Relaxed structures: Ia-3 Lu2O3(100) on P42/mmc PtS(101)

1 cell of Lu2O3(100) on 4 of PtS(101), with [010] along [1-2-1]; the film is strained by −2.8% and −4.0% in the plane and +3.5% along its normal. The learned potential PET-MAD placed the film on the substrate, for up to three pairs of terminations. DFT then relaxed up to 6 Å on each side of the interface, with the rest of the substrate held and the rest of the film rigid, and the same atoms of each slab alone.

The interface (64 Lu, 96 O, 64 Pt and 64 S atoms), relaxed in r2SCAN+rVV10:
288
Lattice="6.9529 7.0396 0 -6.9529 7.0396 0 0 0 60.48" pbc="T T F"
S 0 3.448 6.867
S -3.477 10.487 6.867
S -0.001 10.487 6.867
S 3.476 10.487 6.867
Pt -1.739 2.14 7.659
Pt 1.737 2.14 7.659
Pt -3.474 5.553 7.675
Pt 0.003 5.553 7.675
Pt 3.479 5.553 7.675
Pt -1.739 9.18 7.659
Pt 1.737 9.18 7.659
Pt 0.002 12.593 7.675
S 0.001 0.762 8.323
S -3.476 7.801 8.323
S 0.001 7.801 8.323
S 3.477 7.801 8.323
S -3.475 5.122 9.878
S 0.002 5.122 9.878
S 3.478 5.122 9.878
S 0.002 12.162 9.878
Pt 0 0.27 10.597
Pt -1.736 3.781 10.593
Pt 1.74 3.781 10.593
Pt -3.476 7.31 10.597
Pt 0 7.31 10.597
Pt 3.477 7.31 10.597
Pt -1.736 10.821 10.593
Pt 1.74 10.821 10.593
S 0.002 2.452 11.354
S -3.475 9.491 11.354
S 0.002 9.491 11.354
S 3.478 9.491 11.354
S -3.476 6.826 12.86
S 0 6.826 12.86
S 3.476 6.826 12.86
S 0 13.865 12.86
Pt 0 1.975 13.615
Pt -5.215 5.495 13.615
Pt -1.738 5.495 13.615
Pt 1.738 5.495 13.615
Pt 5.215 5.495 13.615
Pt -3.476 9.015 13.615
Pt 0 9.015 13.615
Pt 3.476 9.015 13.615
S -3.476 4.164 14.371
S 0 4.164 14.371
S 3.476 4.164 14.371
S 0 11.204 14.371
S 0 1.503 15.883
S -3.476 8.543 15.883
S 0 8.543 15.883
S 3.476 8.543 15.883
Pt -3.476 3.692 16.638
Pt 0 3.692 16.638
Pt 3.476 3.692 16.638
Pt -5.215 7.212 16.638
Pt -1.738 7.212 16.638
Pt 1.738 7.212 16.638
Pt 5.215 7.212 16.638
Pt 0 10.732 16.638
S -3.476 5.881 17.394
S 0 5.881 17.394
S 3.476 5.881 17.394
S 0 12.921 17.394
S 0 3.22 18.906
S -3.476 10.259 18.906
S 0 10.259 18.906
S 3.476 10.259 18.906
Pt -1.738 1.889 19.661
Pt 1.738 1.889 19.661
Pt -3.476 5.409 19.661
Pt 0 5.409 19.661
Pt 3.476 5.409 19.661
Pt -1.738 8.929 19.661
Pt 1.738 8.929 19.661
Pt 0 12.449 19.661
S 0 0.558 20.417
S -3.476 7.598 20.417
S 0 7.598 20.417
S 3.476 7.598 20.417
S -3.476 4.937 21.929
S 0 4.937 21.929
S 3.476 4.937 21.929
S 0 11.976 21.929
Pt 0 0.086 22.684
Pt -1.738 3.606 22.684
Pt 1.738 3.606 22.684
Pt -3.476 7.126 22.684
Pt 0 7.126 22.684
Pt 3.476 7.126 22.684
Pt -1.738 10.646 22.684
Pt 1.738 10.646 22.684
S 0 2.275 23.44
S -3.476 9.315 23.44
S 0 9.315 23.44
S 3.476 9.315 23.44
S -3.481 6.654 24.947
S 3.497 6.647 24.955
S 0.019 6.655 24.952
S -0.01 13.692 24.958
Pt -0.007 1.799 25.691
Pt -5.215 5.329 25.741
Pt -1.734 5.32 25.677
Pt 1.749 5.319 25.736
Pt -3.466 8.835 25.727
Pt 0.023 8.838 25.738
Pt 3.496 8.837 25.682
Pt 5.221 5.323 25.788
S -3.472 3.994 26.431
S 0 3.989 26.444
S 3.481 3.97 26.449
S 0.014 11.01 26.461
S 0.021 1.267 27.938
S 3.528 8.304 27.92
S -3.44 8.3 27.999
S 0.026 8.327 28.017
Pt -3.358 3.497 28.605
Pt 0.013 3.5 28.637
Pt -5.181 6.921 28.628
Pt 5.249 6.926 28.639
Pt -1.708 6.949 28.687
Pt 1.775 6.955 28.651
Pt -3.437 10.544 28.683
Pt 0.008 10.572 28.741
S 3.508 5.613 29.447
S 0.028 12.68 29.44
S -3.453 5.635 29.517
S 0.056 5.649 29.509
O 3.811 9.782 30.41
O 0.023 2.838 30.502
Lu 1.554 3.9 31.433
Lu 2.039 9.805 31.451
Lu -1.628 3.177 31.774
Lu -1.677 10.407 31.759
O -3.748 10.09 32.393
O 0.371 10.635 32.466
O -1.63 5.208 32.637
O 1.759 5.469 32.734
O 1.802 8.216 32.659
O 5.267 8.298 32.731
O -1.546 8.745 32.98
O 3.361 10.362 33.014
O -1.839 11.986 33.039
O 0.264 3.253 33.079
Lu 0.04 5.224 33.921
Lu 3.525 8.386 33.91
Lu 3.26 4.85 34.017
Lu -3.348 8.707 34.032
Lu 0.296 8.799 33.984
Lu -3.098 5.068 34.076
Lu -0.03 11.997 34.078
Lu -0.253 1.534 34.166
O 3.647 6.58 35.131
O -0.084 7.062 35.117
O -5.269 8.661 35.094
O 1.931 12.004 35.075
O -3.173 6.961 35.283
O -1.582 4.706 35.442
O -3.095 10.25 35.386
O -0.282 10.424 35.395
O -0.173 13.725 35.359
O -1.832 1.887 35.458
O 1.568 4.829 35.519
O 1.998 8.809 35.483
Lu -5.141 6.814 36.271
Lu 1.78 6.822 36.311
Lu -1.474 6.584 36.642
Lu 1.58 10.546 36.644
Lu 1.999 3.085 36.655
Lu 5.041 7.05 36.659
Lu -1.695 3.299 37.035
Lu -1.69 10.335 37.023
O 0.284 3.483 37.84
O -1.885 8.327 37.815
O 3.284 10.146 37.839
O -1.5 12.341 37.817
O -5.226 5.383 37.927
O 0.379 6.727 37.922
O 3.189 6.902 37.922
O -5.109 8.245 37.926
O 3.421 3.473 38.241
O -1.864 5.158 38.221
O 5.435 8.47 38.222
O 0.148 10.157 38.241
Lu 0.275 1.784 39.31
Lu -3.656 4.805 39.31
Lu 0.048 5.054 39.302
Lu 3.751 5.305 39.293
Lu -0.18 8.325 39.292
Lu -3.43 8.574 39.3
Lu 3.523 8.575 39.302
Lu 0.047 12.095 39.3
O 1.959 4.949 40.381
O -3.328 6.637 40.363
O 6.901 6.993 40.361
O 1.611 8.678 40.381
O -3.097 3.209 40.681
O -0.285 3.382 40.681
O -1.753 8.903 40.675
O -1.631 11.766 40.676
O -0.191 6.627 40.764
O 3.762 7.003 40.763
O -4.976 8.821 40.787
O 1.59 11.847 40.786
Lu -5.168 6.815 41.602
Lu 1.785 6.813 41.62
Lu 5.487 6.581 41.948
Lu -1.917 7.047 41.949
Lu 1.561 3.527 41.954
Lu 2.008 10.102 41.953
Lu -1.692 3.296 42.3
Lu -1.692 10.334 42.283
O -1.5 5.302 43.117
O 5.068 8.327 43.115
O -3.669 10.146 43.139
O 0.284 10.523 43.14
O 1.726 5.383 43.227
O -6.574 6.727 43.222
O -3.763 6.902 43.222
O 1.844 8.245 43.226
O 0.148 3.118 43.541
O 5.089 5.158 43.521
O -1.518 8.47 43.522
O 3.421 10.513 43.541
Lu -0.18 1.285 44.592
Lu 3.297 4.805 44.61
Lu 0.047 5.055 44.601
Lu -3.202 5.305 44.593
Lu -3.43 8.575 44.602
Lu 3.523 8.574 44.6
Lu 0.275 8.824 44.611
Lu 0.048 12.094 44.602
O 1.611 1.639 45.681
O 3.625 6.636 45.663
O -0.052 6.993 45.662
O 1.959 11.988 45.681
O -1.753 1.864 45.975
O -1.631 4.726 45.976
O -3.097 10.248 45.981
O -0.285 10.421 45.981
O 1.59 4.808 46.086
O -3.191 7.003 46.063
O 1.977 8.821 46.087
O -0.191 13.666 46.064
Lu -5.169 6.815 46.903
Lu 1.786 6.815 46.909
Lu 2.005 3.061 47.273
Lu -1.49 6.614 47.272
Lu 5.058 7.017 47.283
Lu 1.566 10.568 47.275
Lu -1.694 3.294 47.639
Lu -1.694 10.344 47.609
O -1.945 8.356 48.434
O -5.314 5.408 48.498
O 0.371 6.728 48.542
O -5.021 8.225 48.496
O -1.442 12.324 48.455
O 0.291 3.421 48.586
O 3.195 6.904 48.559
O 3.278 10.202 48.596
O 3.389 3.575 48.818
O -1.823 5.144 48.84
O 0.174 10.072 48.812
O 5.396 8.486 48.855
Lu -3.761 5.072 49.846
Lu 0.381 1.519 49.853
Lu 0.129 5.13 49.856
Lu -0.275 8.357 49.936
Lu 3.444 8.498 49.884
Lu 3.836 5.279 49.968
Lu -3.471 8.802 50.095
Lu 0.084 11.875 50.106
O 1.957 5.169 50.93
O -3.235 6.802 50.871
O 1.593 8.47 50.915
O -0.137 13.875 50.881
O -1.715 8.991 51.309
O -1.664 11.695 51.334
O -5.174 8.802 51.362
O 1.801 11.868 51.357
O -0.275 6.458 51.539
O 3.82 7.186 51.596
Lu 1.747 6.823 52.108
Lu 5.589 6.355 52.487
Lu -5.145 6.81 52.536
Lu -2.001 7.292 52.461
O -3.443 6.907 53.727
O 0.137 13.723 53.733

The strained slab of Ia-3 Lu2O3(100) alone (64 Lu and 96 O atoms), relaxed in r2SCAN+rVV10:
160
Lattice="6.9529 7.0396 0 -6.9529 7.0396 0 0 0 38.4" pbc="T T F"
O -0.051 3.433 7.521
O 3.62 10.204 7.522
Lu -1.691 3.3 8.732
Lu 1.458 3.771 8.735
Lu 2.113 9.863 8.735
Lu -1.691 10.34 9.133
O -3.738 9.968 9.638
O 0.358 10.712 9.634
O -1.694 5.296 9.87
O 1.751 5.439 9.91
O 1.821 8.197 9.914
O 5.265 8.343 9.87
O 0.22 3.277 10.325
O -1.506 8.734 10.327
O 3.35 10.361 10.325
O -1.874 11.945 10.329
Lu 0.009 5.261 11.112
Lu 3.563 8.378 11.114
Lu 3.205 4.84 11.268
Lu -3.345 8.677 11.34
Lu 0.367 8.798 11.269
Lu -0.033 12.001 11.339
Lu -0.29 1.558 11.352
Lu -3.091 5.04 11.353
O -5.293 8.664 12.327
O 1.913 12.013 12.328
O 3.643 6.566 12.366
O -0.071 7.072 12.366
O -3.186 6.944 12.581
O -3.107 10.253 12.648
O -0.273 10.425 12.648
O -0.194 13.733 12.581
O -1.835 1.888 12.691
O -1.545 4.71 12.69
O 1.546 4.83 12.747
O 2.025 8.808 12.748
Lu -5.166 6.819 13.521
Lu 1.787 6.819 13.557
Lu 1.988 3.088 13.9
Lu -1.462 6.582 13.896
Lu 5.036 7.055 13.897
Lu 1.585 10.55 13.9
Lu -1.689 3.299 14.277
Lu -1.69 10.339 14.275
O 0.286 3.487 15.089
O -1.883 8.331 15.064
O 3.286 10.15 15.088
O -1.498 12.346 15.066
O -5.224 5.388 15.176
O 0.381 6.731 15.171
O 3.192 6.906 15.171
O -5.107 8.249 15.175
O 3.423 3.477 15.49
O -1.862 5.162 15.47
O 5.437 8.475 15.471
O 0.15 10.162 15.49
Lu 3.753 5.31 16.542
Lu -0.178 8.329 16.541
Lu -3.428 8.578 16.549
Lu 0.049 12.099 16.55
Lu 0.277 1.789 16.56
Lu -3.654 4.81 16.559
Lu 0.05 5.059 16.551
Lu 3.525 8.579 16.551
O 1.961 4.953 17.63
O -3.326 6.641 17.612
O 6.903 6.997 17.611
O 1.613 8.682 17.63
O -3.095 3.213 17.93
O -0.284 3.386 17.93
O -1.751 8.908 17.924
O -1.629 11.77 17.925
O -0.189 6.631 18.013
O 3.764 7.008 18.013
O -4.974 8.825 18.036
O 1.592 11.852 18.035
Lu -5.166 6.82 18.852
Lu 1.787 6.818 18.869
Lu 1.563 3.531 19.203
Lu 5.489 6.585 19.198
Lu -1.915 7.051 19.198
Lu 2.01 10.106 19.203
Lu -1.69 3.3 19.55
Lu -1.69 10.339 19.532
O -1.498 5.306 20.366
O 5.07 8.331 20.364
O -3.667 10.15 20.388
O 0.286 10.527 20.389
O 1.728 5.388 20.476
O -6.572 6.731 20.471
O -3.761 6.906 20.472
O 1.846 8.249 20.475
O 0.15 3.122 20.79
O 5.091 5.162 20.77
O -1.516 8.475 20.771
O 3.423 10.517 20.79
Lu -0.178 1.29 21.841
Lu 0.049 5.06 21.85
Lu -3.2 5.31 21.842
Lu 3.525 8.578 21.849
Lu 3.299 4.81 21.859
Lu -3.428 8.579 21.851
Lu 0.277 8.828 21.86
Lu 0.05 12.098 21.851
O 1.613 1.643 22.93
O 3.627 6.641 22.912
O -0.05 6.997 22.911
O 1.961 11.992 22.93
O -1.751 1.868 23.224
O -1.629 4.731 23.225
O -3.095 10.253 23.23
O -0.284 10.426 23.23
O 1.592 4.812 23.335
O -3.189 7.008 23.313
O 1.979 8.825 23.336
O -0.189 13.671 23.313
Lu -5.167 6.819 24.153
Lu 1.788 6.82 24.158
Lu 2.007 3.065 24.522
Lu -1.488 6.618 24.521
Lu 5.06 7.021 24.532
Lu 1.568 10.572 24.524
Lu -1.692 3.298 24.888
Lu -1.692 10.349 24.858
O -5.312 5.412 25.747
O -5.019 8.229 25.746
O -1.943 8.36 25.684
O -1.44 12.329 25.704
O 0.293 3.425 25.835
O 0.373 6.732 25.791
O 3.197 6.908 25.808
O 3.28 10.207 25.846
O 3.391 3.579 26.067
O -1.821 5.148 26.089
O 5.398 8.49 26.105
O 0.176 10.076 26.061
Lu 0.383 1.523 27.102
Lu -3.759 5.077 27.095
Lu 0.131 5.134 27.105
Lu 3.446 8.502 27.133
Lu 3.838 5.283 27.218
Lu -0.273 8.361 27.185
Lu -3.469 8.806 27.345
Lu 0.086 11.879 27.355
O -3.233 6.806 28.121
O -0.135 13.879 28.13
O 1.959 5.174 28.179
O 1.595 8.475 28.165
O -5.172 8.807 28.611
O -1.713 8.995 28.558
O -1.662 11.699 28.583
O 1.803 11.873 28.606
O -0.273 6.463 28.788
O 3.822 7.191 28.845
Lu 1.749 6.827 29.357
Lu 5.591 6.359 29.737
Lu -1.999 7.296 29.71
Lu -5.143 6.814 29.785
O -3.441 6.911 30.976
O 0.139 13.728 30.982

The interface (64 Lu, 96 O, 64 Pt and 64 S atoms), relaxed in r2SCAN+rVV10:
288
Lattice="6.9529 7.0396 0 -6.9529 7.0396 0 0 0 60.48" pbc="T T F"
S 0 3.448 6.838
S -3.477 10.487 6.838
S -0.001 10.487 6.838
S 3.476 10.487 6.838
Pt -1.739 2.14 7.629
Pt 1.737 2.14 7.629
Pt -3.474 5.553 7.646
Pt 0.003 5.553 7.646
Pt 3.479 5.553 7.646
Pt -1.739 9.18 7.629
Pt 1.737 9.18 7.629
Pt 0.002 12.593 7.646
S 0.001 0.762 8.294
S -3.476 7.801 8.294
S 0.001 7.801 8.294
S 3.477 7.801 8.294
S -3.475 5.122 9.849
S 0.002 5.122 9.849
S 3.478 5.122 9.849
S 0.002 12.162 9.849
Pt 0 0.27 10.567
Pt -1.736 3.781 10.563
Pt 1.74 3.781 10.563
Pt -3.476 7.31 10.567
Pt 0 7.31 10.567
Pt 3.477 7.31 10.567
Pt -1.736 10.821 10.563
Pt 1.74 10.821 10.563
S 0.002 2.452 11.325
S -3.475 9.491 11.325
S 0.002 9.491 11.325
S 3.478 9.491 11.325
S -3.476 6.826 12.83
S 0 6.826 12.83
S 3.476 6.826 12.83
S 0 13.865 12.83
Pt 0 1.975 13.586
Pt -5.215 5.495 13.586
Pt -1.738 5.495 13.586
Pt 1.738 5.495 13.586
Pt 5.215 5.495 13.586
Pt -3.476 9.015 13.586
Pt 0 9.015 13.586
Pt 3.476 9.015 13.586
S -3.476 4.164 14.342
S 0 4.164 14.342
S 3.476 4.164 14.342
S 0 11.204 14.342
S 0 1.503 15.853
S -3.476 8.543 15.853
S 0 8.543 15.853
S 3.476 8.543 15.853
Pt -3.476 3.692 16.609
Pt 0 3.692 16.609
Pt 3.476 3.692 16.609
Pt -5.215 7.212 16.609
Pt -1.738 7.212 16.609
Pt 1.738 7.212 16.609
Pt 5.215 7.212 16.609
Pt 0 10.732 16.609
S -3.476 5.881 17.365
S 0 5.881 17.365
S 3.476 5.881 17.365
S 0 12.921 17.365
S 0 3.22 18.876
S -3.476 10.259 18.876
S 0 10.259 18.876
S 3.476 10.259 18.876
Pt -1.738 1.889 19.632
Pt 1.738 1.889 19.632
Pt -3.476 5.409 19.632
Pt 0 5.409 19.632
Pt 3.476 5.409 19.632
Pt -1.738 8.929 19.632
Pt 1.738 8.929 19.632
Pt 0 12.449 19.632
S 0 0.558 20.387
S -3.476 7.598 20.387
S 0 7.598 20.387
S 3.476 7.598 20.387
S -3.476 4.937 21.899
S 0 4.937 21.899
S 3.476 4.937 21.899
S 0 11.976 21.899
Pt 0 0.086 22.655
Pt -1.738 3.606 22.655
Pt 1.738 3.606 22.655
Pt -3.476 7.126 22.655
Pt 0 7.126 22.655
Pt 3.476 7.126 22.655
Pt -1.738 10.646 22.655
Pt 1.738 10.646 22.655
S 0 2.275 23.411
S -3.476 9.315 23.411
S 0 9.315 23.411
S 3.476 9.315 23.411
S -3.462 6.658 24.925
S -0.025 6.662 24.916
S 3.483 6.651 24.929
S 0.003 13.672 24.926
Pt -0.001 1.786 25.674
Pt -5.189 5.337 25.73
Pt -1.745 5.328 25.735
Pt 1.711 5.325 25.663
Pt 5.216 5.295 25.697
Pt -3.475 8.835 25.675
Pt 0.024 8.839 25.673
Pt 3.473 8.843 25.704
S -0.009 3.973 26.379
S 3.403 3.979 26.401
S 0.069 11.012 26.431
S -3.471 3.978 26.46
S 0.043 1.241 27.922
S -3.403 8.325 27.945
S -0.047 8.309 27.931
S 3.485 8.355 27.982
Pt 0.092 3.399 28.623
Pt -5.175 6.926 28.585
Pt -1.734 6.87 28.556
Pt 1.75 6.961 28.616
Pt 5.236 7.004 28.646
Pt -3.115 10.614 28.575
Pt -0.349 10.574 28.594
Pt -3.453 3.557 28.66
S 0.028 5.543 29.321
S 0.007 12.691 29.392
S -3.471 5.638 29.471
S 3.513 5.692 29.458
O -1.812 10.258 30.172
Lu 0.172 7.283 31.448
Lu 3.318 3.49 31.465
Lu -0.528 3.833 31.708
Lu -0.397 11.111 31.75
O 1.565 4.155 32.361
O -0.561 8.905 32.405
O -2.425 3.746 32.461
O -0.43 13.032 32.546
O -3.85 8.915 32.594
O -0.558 5.784 32.686
O -3.944 6.376 32.705
O 1.779 7.382 32.651
O -0.324 2.196 32.921
O -2.232 11.06 32.892
O 1.25 10.882 32.963
Lu -2.48 5.467 33.796
Lu -5.625 5.81 33.778
Lu 1.511 2.35 33.925
Lu -2.162 9.04 33.913
Lu 1.123 9.044 33.946
Lu -2.164 2.296 33.965
Lu 1.344 5.667 33.956
Lu 5.1 5.808 34.047
O 3.215 5.544 35.007
O -2.017 7.188 34.997
O -5.771 7.644 35.038
O 2.89 9.294 35.041
O -1.841 3.844 35.292
O 0.986 3.979 35.283
O 5.016 7.603 35.265
O -0.513 9.502 35.291
O -0.352 12.37 35.348
O -4.12 5.414 35.368
O 1.086 7.235 35.394
O -3.686 9.401 35.394
Lu -3.906 7.388 36.204
Lu 3.052 7.425 36.23
Lu 2.826 4.105 36.567
Lu 6.745 7.189 36.57
Lu -0.644 7.648 36.569
Lu 3.26 10.747 36.565
Lu -0.429 3.905 36.913
Lu -0.425 10.925 36.909
O -0.624 1.888 37.725
O -0.239 5.902 37.727
O -2.408 10.746 37.749
O 1.545 11.123 37.75
O 2.988 5.984 37.837
O -5.313 7.327 37.832
O -2.502 7.502 37.832
O 3.105 8.845 37.836
O -0.257 9.071 38.132
O -0.603 12.798 38.131
O 1.409 3.718 38.151
O -2.271 4.073 38.151
Lu 1.081 1.886 39.202
Lu 4.558 5.406 39.22
Lu 1.308 5.656 39.21
Lu -1.941 5.906 39.203
Lu -2.169 9.175 39.212
Lu 4.784 9.174 39.21
Lu 1.536 9.424 39.221
Lu 1.309 12.695 39.212
O -3.733 5.549 40.291
O 4.886 7.237 40.273
O 1.209 7.593 40.272
O -4.08 9.279 40.291
O -0.491 2.464 40.585
O -0.37 5.327 40.586
O -1.836 10.849 40.591
O 0.976 11.022 40.59
O 2.851 5.408 40.696
O -5.882 7.227 40.674
O -1.93 7.604 40.673
O 3.238 9.421 40.697
Lu -3.907 7.414 41.53
Lu 3.046 7.416 41.513
Lu 3.269 3.662 41.864
Lu -0.205 7.181 41.858
Lu 6.297 7.647 41.859
Lu 2.822 11.167 41.864
Lu -0.431 3.895 42.193
Lu -0.431 10.936 42.211
O -2.408 3.707 43.049
O 1.546 4.083 43.05
O -0.624 8.928 43.025
O -0.239 12.942 43.027
O -3.965 5.984 43.137
O 1.64 7.327 43.132
O 4.451 7.502 43.132
O -3.848 8.845 43.136
O -0.257 2.031 43.432
O -0.603 5.759 43.431
O 1.409 10.758 43.451
O -2.271 11.113 43.451
Lu 1.536 2.385 44.521
Lu -2.395 5.406 44.52
Lu 1.309 5.655 44.512
Lu 5.012 5.906 44.503
Lu 1.081 8.925 44.502
Lu -2.169 9.174 44.51
Lu 4.784 9.175 44.512
Lu 1.308 12.695 44.511
O 3.22 5.549 45.591
O -2.067 7.237 45.573
O -5.743 7.593 45.572
O 2.873 9.278 45.591
O -1.836 3.809 45.891
O 0.976 3.982 45.891
O -0.491 9.504 45.885
O -0.37 12.366 45.886
O -4.102 5.408 45.996
O 1.07 7.227 45.974
O 5.023 7.604 45.974
O -3.715 9.421 45.997
Lu -3.899 7.408 46.834
Lu 3.04 7.441 46.884
Lu 2.859 4.129 47.152
Lu 6.713 7.27 47.183
Lu -0.635 7.608 47.183
Lu 3.274 10.67 47.171
Lu -0.48 10.904 47.49
Lu -0.449 3.963 47.577
O 1.51 11.095 48.272
O -0.658 1.963 48.437
O -0.195 5.947 48.409
O 2.93 5.981 48.435
O -5.332 7.389 48.488
O -2.493 7.466 48.484
O 3.191 8.846 48.515
O -2.405 10.701 48.523
O 1.481 3.731 48.644
O -2.401 4.173 48.719
O -0.221 9.038 48.718
O -0.616 12.815 48.691
Lu 1.297 12.615 49.586
Lu 4.45 5.509 49.735
Lu 1.151 2.053 49.779
Lu -1.837 5.8 49.947
Lu -2.087 8.979 49.865
Lu 1.578 9.235 49.866
Lu 1.278 5.47 50.047
Lu -1.922 2.434 50.188
O -0.511 4.277 50.594
O 4.889 7.269 50.843
O -3.881 5.628 50.945
O 1.335 7.437 50.879
O -4.002 8.998 50.852
O 0.647 11.051 50.988
O 3.041 5.264 51.274
O -0.04 1.72 51.425
O -1.844 7.463 51.386
O 3.164 9.612 51.497
Lu 3.185 7.279 52.111
Lu -3.802 7.43 52.117
Lu 2.13 11.353 52.318
Lu 6.337 7.181 52.566
O -5.513 6.282 53.005
O 4.629 7.365 53.604

The strained slab of Ia-3 Lu2O3(100) alone (64 Lu and 96 O atoms), relaxed in r2SCAN+rVV10:
160
Lattice="6.9529 7.0396 0 -6.9529 7.0396 0 0 0 38.4" pbc="T T F"
O -2.03 10.898 7.564
O 1.179 4.906 8.205
Lu 3.237 4.024 8.616
Lu 0.451 6.871 8.834
Lu -0.569 3.786 9.004
Lu -0.568 10.931 9.037
O -0.555 8.614 9.626
O -2.486 3.746 9.745
O -4.261 9.469 9.705
O -0.436 12.928 9.851
O 1.921 7.17 10.132
O -0.478 5.572 10.183
O -0.326 2.271 10.277
O 1.247 10.776 10.26
O -2.252 10.935 10.29
O -3.848 6.907 10.54
Lu -2.423 8.751 10.935
Lu -5.626 5.702 11.082
Lu -2.507 5.404 11.185
Lu 1.471 2.091 11.323
Lu 1.024 8.976 11.258
Lu 4.712 9.271 11.261
Lu 5.119 5.663 11.386
Lu 1.297 5.605 11.535
O 3.219 5.415 12.388
O -1.951 7.036 12.368
O -5.827 7.457 12.436
O 2.842 9.183 12.362
O -1.859 3.738 12.618
O 0.991 3.795 12.613
O 5.018 7.523 12.554
O -0.577 9.374 12.586
O -4.143 5.246 12.686
O -3.695 9.225 12.656
O -0.313 12.252 12.665
O 1.098 7.136 12.82
Lu -3.9 7.232 13.501
Lu 3.089 7.324 13.577
Lu 2.845 3.926 13.9
Lu 6.713 7.056 13.93
Lu -0.673 7.56 13.913
Lu 3.241 10.614 13.901
Lu -0.432 10.785 14.208
Lu -0.447 3.78 14.256
O -0.631 1.764 15.061
O -0.246 5.779 15.062
O -2.415 10.622 15.084
O 1.538 10.999 15.085
O 2.98 5.86 15.172
O -5.32 7.203 15.168
O -2.51 7.378 15.168
O 3.097 8.722 15.171
O 1.401 3.594 15.486
O -2.279 3.95 15.486
O -0.264 8.947 15.467
O -0.61 12.674 15.467
Lu 1.073 1.762 16.538
Lu 1.301 5.532 16.546
Lu -1.949 5.782 16.539
Lu -2.176 9.051 16.547
Lu 4.777 9.05 16.546
Lu 1.301 12.571 16.548
Lu 4.55 5.282 16.556
Lu 1.528 9.3 16.556
O -3.74 5.425 17.626
O 4.878 7.113 17.608
O 1.202 7.469 17.607
O -4.088 9.155 17.626
O -0.499 2.34 17.921
O -0.378 5.203 17.921
O -1.844 10.725 17.927
O 0.968 10.898 17.926
O 2.844 5.284 18.032
O -5.89 7.103 18.01
O -1.937 7.48 18.009
O 3.23 9.297 18.032
Lu 3.039 7.292 18.848
Lu -3.914 7.29 18.866
Lu 3.262 3.538 19.199
Lu -0.213 7.057 19.194
Lu 6.29 7.524 19.195
Lu 2.814 11.043 19.2
Lu -0.438 3.771 19.529
Lu -0.438 10.812 19.546
O -2.415 3.583 20.385
O 1.538 3.959 20.386
O -0.631 8.804 20.361
O -0.246 12.818 20.362
O -3.973 5.86 20.472
O 1.633 7.203 20.468
O 4.443 7.378 20.468
O -3.856 8.722 20.472
O -0.264 1.907 20.768
O -0.61 5.635 20.767
O 1.401 10.634 20.787
O -2.279 10.989 20.787
Lu 1.301 5.531 21.848
Lu 5.004 5.782 21.839
Lu 1.073 8.802 21.838
Lu -2.176 9.05 21.846
Lu 4.776 9.051 21.847
Lu 1.3 12.571 21.846
Lu 1.528 2.261 21.856
Lu -2.403 5.282 21.856
O 3.213 5.425 22.927
O -2.075 7.113 22.908
O -5.751 7.469 22.907
O 2.865 9.155 22.927
O -1.844 3.685 23.227
O 0.968 3.858 23.226
O -0.499 9.38 23.221
O -0.378 12.242 23.221
O -4.109 5.284 23.332
O 1.063 7.103 23.31
O 5.016 7.48 23.309
O -3.723 9.298 23.332
Lu -3.907 7.284 24.17
Lu 3.033 7.317 24.22
Lu 2.852 4.005 24.487
Lu 6.706 7.146 24.518
Lu -0.643 7.484 24.519
Lu 3.266 10.546 24.507
Lu -0.487 10.78 24.826
Lu -0.457 3.839 24.913
O 1.502 10.971 25.607
O -0.202 5.823 25.744
O -0.666 1.839 25.772
O 2.922 5.857 25.771
O -5.34 7.265 25.824
O -2.501 7.342 25.82
O 3.184 8.722 25.851
O -2.413 10.577 25.859
O 1.474 3.607 25.98
O -0.624 12.691 26.027
O -2.409 4.049 26.055
O -0.229 8.914 26.054
Lu 1.29 12.491 26.922
Lu 1.144 1.929 27.115
Lu 4.442 5.385 27.07
Lu -2.095 8.855 27.201
Lu 1.57 9.111 27.202
Lu -1.845 5.676 27.283
Lu 1.271 5.346 27.383
Lu -1.929 2.31 27.524
O -0.518 4.154 27.93
O 4.882 7.145 28.179
O 1.327 7.313 28.215
O -4.009 8.874 28.188
O -3.889 5.504 28.281
O 0.64 10.927 28.324
O 3.033 5.141 28.61
O -1.852 7.339 28.722
O -0.047 1.596 28.76
O 3.156 9.488 28.833
Lu 3.178 7.155 29.447
Lu -3.809 7.306 29.453
Lu 2.122 11.229 29.654
Lu 6.33 7.058 29.901
O -5.52 6.158 30.34
O 4.622 7.242 30.94
